Computed properties of Hf2NbGe (P4/mmm)

The starting structure is a guess, made by putting other elements into a known structure and scaling its cell.

We optimised the atoms and lattice with plane-wave r2SCAN in VASP, keeping the symmetry. We then ran vdW-DF3-opt2 (Quantum ESPRESSO) on the result. For comparison we relaxed it with PBEsol (GPAW) and the machine-learned potential MACE-MPA-0.

Computing times, on virtual CPUs of a shared Intel Xeon server
Method | k-points | One run
r2SCAN (VASP) | 10×10×6 | not given
r2SCAN (GPAW) | 10×10×6 | 87 s on 4 CPUs
PBEsol (GPAW) | 10×10×6 | 69 s on 2 CPUs
vdW-DF3-opt2 (Quantum ESPRESSO) | 10×10×6 | not given
MACE-MPA-0 | n/a | under 1 s on 1 CPU
One run is the wall time to compute the 4-atom cell from scratch, at fixed geometry with those k-points, plus any analysis of its bands, orbitals and charges, which differs between methods.

The Fermi velocity is from interpolated bands, which at times puts it 10 to 20% too low. vdW-DF3-opt2 is a nonlocal van der Waals functional of the third generation, whose exchange and kernel were fitted together to molecular dimers. The density of states is a broadened average over interpolated bands, and can be 20% or more from the value at the Fermi level itself.

The crystal is tetragonal (P4/mmm). Its primitive cell in POSCAR format:
Hf2NbGe
1.0
3.5071 0 0
0 3.5071 0
0 0 6.1264
Ge Nb Hf
1 1 2
Direct
0.5 0.5 0.5
0.5 0.5 0
0 0 0.257
0 0 0.743

Property | r2SCAN | PBEsol | MACE-MPA-0 | vdW-DF3-opt2
Formation energy (eV/atom) | −0.370 | −0.378 | −0.369 | n/a
Volume per atom (Å³) | 18.84 | 18.44 | 18.99 | n/a
Bulk modulus (GPa) | n/a | 141 | 148 | n/a
Density of states at E_F (states/eV per atom) | 0.69 | 0.74 | n/a | 0.75
Shear modulus (GPa) | n/a | 55 | 56 | n/a
Debye temperature from elasticity (K) | n/a | 273 | 278 | n/a
Highest phonon at Γ (cm⁻¹) | n/a | 196 | 185 | n/a
Mean Fermi velocity (10⁵ m/s) | 3.7 | 3.5 | n/a | 3.5

It has no band gap in r2SCAN, and the states at the Fermi level are mainly Hf d and Nb d.

At 0 K, PBEsol finds no imaginary vibration at the zone centre.